Relaxed crystal structures

HfV2O6 (C2/m), relaxed in r2SCAN+U+rVV10:
{"group": "C2/m", "cell": {"a": 10.119, "b": 3.39, "c": 7.018, "beta": 99.28}, "sites": [["Hf", "2a", 0, 0, 0], ["V", "4i", 0.2452, 0, 0.6756], ["O", "4i", 0.1022, 0, 0.767], ["O", "4i", 0.1957, 0, 0.3929], ["O", "4i", 0.3868, 0, 0.8906]]}

KVO3 (Pbcm), relaxed in r2SCAN+U+rVV10:
{"group": "Pbcm", "cell": {"a": 5.125, "b": 10.57, "c": 5.611}, "sites": [["K", "4d", 0.9382, 0.3955, 0.25], ["V", "4d", 0.4726, 0.1589, 0.25], ["O", "4d", 0.1514, 0.1492, 0.25], ["O", "4d", 0.6015, 0.0174, 0.25], ["O", "4c", 0.5868, 0.25, 0]]}

Tl3V5O14 (P31m), relaxed in r2SCAN+U+rVV10:
{"group": "P31m", "cell": {"a": 8.699, "c": 4.927}, "sites": [["Tl", "3c", 0.6133, 0, 0], ["V", "3c", 0.2276, 0, 0.4885], ["V", "2b", "1/3", "2/3", 0.4812], ["O", "2b", "1/3", "2/3", 0.8118], ["O", "3c", 0.2438, 0, 0.8116], ["O", "3c", 0.8319, 0, 0.4141], ["O", "6d", 0.4613, 0.1684, 0.3633]]}

TlVO3 (Pbcm), relaxed in r2SCAN+U+rVV10:
{"group": "Pbcm", "cell": {"a": 5.137, "b": 10.988, "c": 5.712}, "sites": [["Tl", "4d", 0.937, 0.4028, 0.25], ["V", "4d", 0.4632, 0.1647, 0.25], ["O", "4d", 0.1421, 0.1571, 0.25], ["O", "4d", 0.5821, 0.0267, 0.25], ["O", "4c", 0.5762, 0.25, 0]]}

ZnV2O6 (C2/c), relaxed in r2SCAN+U+rVV10:
{"group": "C2/c", "cell": {"a": 9.913, "b": 8.861, "c": 5.768, "beta": 110.71}, "sites": [["Zn", "4e", 0, 0.9155, 0.25], ["V", "8f", 0.2961, 0.092, 0.2581], ["O", "8f", 0.1149, 0.0824, 0.1432], ["O", "8f", 0.3509, 0.2682, 0.2756], ["O", "8f", 0.361, -0.0092, 0.0553]]}

CuV2O6 (P-1), relaxed in r2SCAN+U+rVV10:
{"group": "P-1", "cell": {"a": 6.462, "b": 7.133, "c": 5.721, "alpha": 109.05, "beta": 105.79, "gamma": 82.69}, "sites": [["Cu", "2i", 0.0891, 0.9036, 0.2671], ["V", "2i", 0.1998, 0.3867, 0.2536], ["V", "2i", 0.39, 0.2069, 0.7494], ["O", "2i", 0.0244, 0.2074, 0.0969], ["O", "2i", 0.1887, 0.0392, 0.6382], ["O", "2i", 0.0803, 0.6064, 0.3057], ["O", "2i", 0.6281, 0.0883, 0.769], ["O", "2i", 0.3762, 0.3612, 0.0519], ["O", "2i", 0.3581, 0.3496, 0.5459]]}

CuV2O6 (P-1), relaxed in r2SCAN:
{"group": "P-1", "cell": {"a": 6.495, "b": 7.291, "c": 5.771, "alpha": 109.66, "beta": 105.87, "gamma": 82.87}, "sites": [["Cu", "2i", 0.0915, 0.897, 0.272], ["V", "2i", 0.2024, 0.3857, 0.2504], ["V", "2i", 0.3888, 0.21, 0.7451], ["O", "2i", 0.0255, 0.2118, 0.0881], ["O", "2i", 0.187, 0.0454, 0.6362], ["O", "2i", 0.0877, 0.6023, 0.3065], ["O", "2i", 0.6261, 0.096, 0.7636], ["O", "2i", 0.3765, 0.3605, 0.0479], ["O", "2i", 0.3551, 0.347, 0.5412]]}

Li2V4O11 (C2/m), relaxed in r2SCAN+U+rVV10:
{"group": "C2/m", "cell": {"a": 9.517, "b": 19.162, "c": 5.807, "beta": 96.65}, "sites": [["Li", "4g", 0, 0.1941, 0], ["Li", "4h", 0, 0.1373, 0.5], ["V", "8j", 0.3037, 0.0876, 0.3197], ["V", "8j", 0.3009, 0.1731, 0.8133], ["O", "8j", 0.1343, 0.0892, 0.302], ["O", "8j", 0.1273, 0.1697, 0.7635], ["O", "8j", 0.3558, 0.2532, 0.8014], ["O", "8j", 0.3608, 0.1354, 0.0923], ["O", "8j", 0.3683, 0.1213, 0.5897], ["O", "4i", 0.3608, 0, 0.3016]]}

Li2V4O11 (P-1), relaxed in r2SCAN+U+rVV10:
{"group": "P-1", "cell": {"a": 11.19, "b": 10.224, "c": 5.789, "alpha": 92.57, "beta": 92.85, "gamma": 127.28}, "sites": [["Li", "2i", 0.7873, 0.1704, -0.0673], ["Li", "2i", 0.8478, 0.1729, 0.423], ["V", "2i", 0.1908, 0.3756, 0.2843], ["V", "2i", 0.3913, 0.2225, 0.3479], ["V", "2i", 0.1177, 0.4847, 0.7757], ["V", "2i", 0.4806, 0.1592, 0.8487], ["O", "2i", 0.0266, 0.2024, 0.2765], ["O", "2i", 0.2508, 0.0297, 0.3301], ["O", "2i", 0.9433, 0.316, 0.7221], ["O", "2i", 0.3091, 0.9851, 0.8185], ["O", "2i", 0.1188, 0.6456, 0.7947], ["O", "2i", 0.6025, 0.1262, 0.8029], ["O", "2i", 0.2049, 0.477, 0.0397], ["O", "2i", 0.512, 0.2546, 0.1396], ["O", "2i", 0.217, 0.4944, 0.5348], ["O", "2i", 0.4841, 0.2817, 0.6269], ["O", "2i", 0.328, 0.3414, 0.2955]]}

Li2V4O11 (C2/m), relaxed in r2SCAN+U+rVV10:
{"group": "C2/m", "cell": {"a": 9.523, "b": 19.069, "c": 5.698, "beta": 100.58}, "sites": [["Li", "4g", 0, 0.174, 0], ["Li", "4h", 0, 0.2179, 0.5], ["V", "8j", 0.2984, 0.088, 0.28], ["V", "8j", 0.316, 0.1749, 0.7931], ["O", "8j", 0.1294, 0.0958, 0.2092], ["O", "8j", 0.1423, 0.1819, 0.7579], ["O", "8j", 0.3849, 0.2513, 0.7463], ["O", "8j", 0.3755, 0.1442, 0.0954], ["O", "8j", 0.3551, 0.1118, 0.5787], ["O", "4i", 0.3492, 0, 0.2408]]}

AgV2O6 (P-1), relaxed in r2SCAN+U+rVV10:
{"group": "P-1", "cell": {"a": 6.772, "b": 7.43, "c": 5.785, "alpha": 107.87, "beta": 107.25, "gamma": 80.11}, "sites": [["Ag", "2i", 0.1023, 0.8995, 0.256], ["V", "2i", 0.1964, 0.3817, 0.2692], ["V", "2i", 0.3797, 0.208, 0.7703], ["O", "2i", 0.0253, 0.2172, 0.1316], ["O", "2i", 0.1925, 0.0499, 0.6473], ["O", "2i", 0.0767, 0.5931, 0.3091], ["O", "2i", 0.6078, 0.0832, 0.7933], ["O", "2i", 0.3625, 0.352, 0.0672], ["O", "2i", 0.3523, 0.3457, 0.5646]]}

PdV2O6 (P-1), relaxed in r2SCAN+U+rVV10:
{"group": "P-1", "cell": {"a": 6.37, "b": 7.719, "c": 5.909, "alpha": 113.1, "beta": 108.44, "gamma": 73.49}, "sites": [["Pd", "2i", 0.0996, 0.908, 0.2721], ["V", "2i", 0.1777, 0.3939, 0.262], ["V", "2i", 0.3448, 0.2381, 0.7497], ["O", "2i", 0.0234, 0.2236, 0.0878], ["O", "2i", 0.2003, 0.0449, 0.6472], ["O", "2i", 0.0142, 0.6061, 0.3381], ["O", "2i", 0.6075, 0.1186, 0.7856], ["O", "2i", 0.3395, 0.3919, 0.0629], ["O", "2i", 0.3602, 0.3372, 0.5311]]}

PdV2O6 (C2/c), relaxed in r2SCAN+U+rVV10:
{"group": "C2/c", "cell": {"a": 10.084, "b": 8.339, "c": 5.89, "beta": 98.89}, "sites": [["Pd", "4e", 0, 0.0549, 0.25], ["V", "8f", 0.1979, 0.4014, 0.2239], ["O", "8f", 0.1349, 0.1147, 0.7333], ["O", "8f", 0.1411, 0.2148, 0.2312], ["O", "8f", 0.1438, 0.4897, 0.9507]]}

PdV2O6 (P-1), relaxed in r2SCAN+U+rVV10:
{"group": "P-1", "cell": {"a": 3.608, "b": 4.894, "c": 6.5, "alpha": 68.81, "beta": 84.23, "gamma": 70.06}, "sites": [["Pd", "1a", 0, 0, 0], ["V", "2i", 0.1585, 0.6313, 0.6388], ["O", "2i", -0.0019, 0.963, 0.7054], ["O", "2i", 0.2387, 0.3352, 0.877], ["O", "2i", 0.3189, 0.3868, 0.4311]]}
